Relaxed crystal structures

Ca7LaN3 (P3m1), relaxed in rev-vdW-DF2:
{"group": "P3m1", "cell": {"a": 7.251, "c": 6.302}, "sites": [["Ca", "1a", 0, 0, 0], ["Ca", "3d", 0.4932, 0.5068, 0.0125], ["Ca", "3d", 0.8418, 0.1582, 0.5712], ["La", "1b", "1/3", "2/3", 0.5775], ["N", "3d", 0.1702, 0.8298, 0.781]]}

CaCdSn (P-62m), relaxed in rev-vdW-DF2:
{"group": "P-62m", "cell": {"a": 7.644, "c": 4.662}, "sites": [["Ca", "3f", 0.4253, 0, 0], ["Cd", "3g", 0.7482, 0, 0.5], ["Sn", "1a", 0, 0, 0], ["Sn", "2d", "1/3", "2/3", 0.5]]}

CaGaGe (P63/mmc), relaxed in rev-vdW-DF2:
{"group": "P6_3/mmc", "cell": {"a": 4.229, "c": 17.108}, "sites": [["Ca", "2a", 0, 0, 0], ["Ca", "2b", 0, 0, 0.25], ["Ga", "4f", "1/3", "2/3", 0.1542], ["Ge", "4f", "1/3", "2/3", 0.61]]}

CaZnSn (P63/mmc), relaxed in rev-vdW-DF2:
{"group": "P6_3/mmc", "cell": {"a": 4.596, "c": 7.927}, "sites": [["Ca", "2a", 0, 0, 0], ["Zn", "2c", "1/3", "2/3", 0.25], ["Sn", "2d", "1/3", "2/3", 0.75]]}

Ca2Cu2Ga (Immm), relaxed in rev-vdW-DF2:
{"group": "Immm", "cell": {"a": 4.242, "b": 5.439, "c": 8.852}, "sites": [["Ca", "4i", 0, 0, 0.3023], ["Cu", "4g", 0, 0.2623, 0], ["Ga", "2b", 0, 0.5, 0.5]]}

CaCuSb (P63/mmc), relaxed in rev-vdW-DF2:
{"group": "P6_3/mmc", "cell": {"a": 4.451, "c": 8.055}, "sites": [["Ca", "2a", 0, 0, 0], ["Cu", "2c", "1/3", "2/3", 0.25], ["Sb", "2d", "1/3", "2/3", 0.75]]}

CaAlSi (P-6m2), relaxed in rev-vdW-DF2:
{"group": "P-6m2", "cell": {"a": 4.195, "c": 4.313}, "sites": [["Ca", "1a", 0, 0, 0], ["Al", "1d", "1/3", "2/3", 0.5], ["Si", "1f", "2/3", "1/3", 0.5]]}

Ca3TlN (Pm-3m), relaxed in rev-vdW-DF2:
{"group": "Pm-3m", "cell": {"a": 4.892}, "sites": [["Ca", "3c", 0, 0.5, 0.5], ["Tl", "1a", 0, 0, 0], ["N", "1b", 0.5, 0.5, 0.5]]}

CaCdGe (P-62m), relaxed in rev-vdW-DF2:
{"group": "P-62m", "cell": {"a": 7.291, "c": 4.459}, "sites": [["Ca", "3f", 0.4191, 0, 0], ["Cd", "3g", 0.7461, 0, 0.5], ["Ge", "1a", 0, 0, 0], ["Ge", "2d", "1/3", "2/3", 0.5]]}

CaGaGe (P3m1), relaxed in rev-vdW-DF2:
{"group": "P3m1", "cell": {"a": 4.188, "c": 4.431}, "sites": [["Ca", "1a", 0, 0, 0], ["Ga", "1b", "1/3", "2/3", 0.5752], ["Ge", "1c", "2/3", "1/3", 0.4272]]}
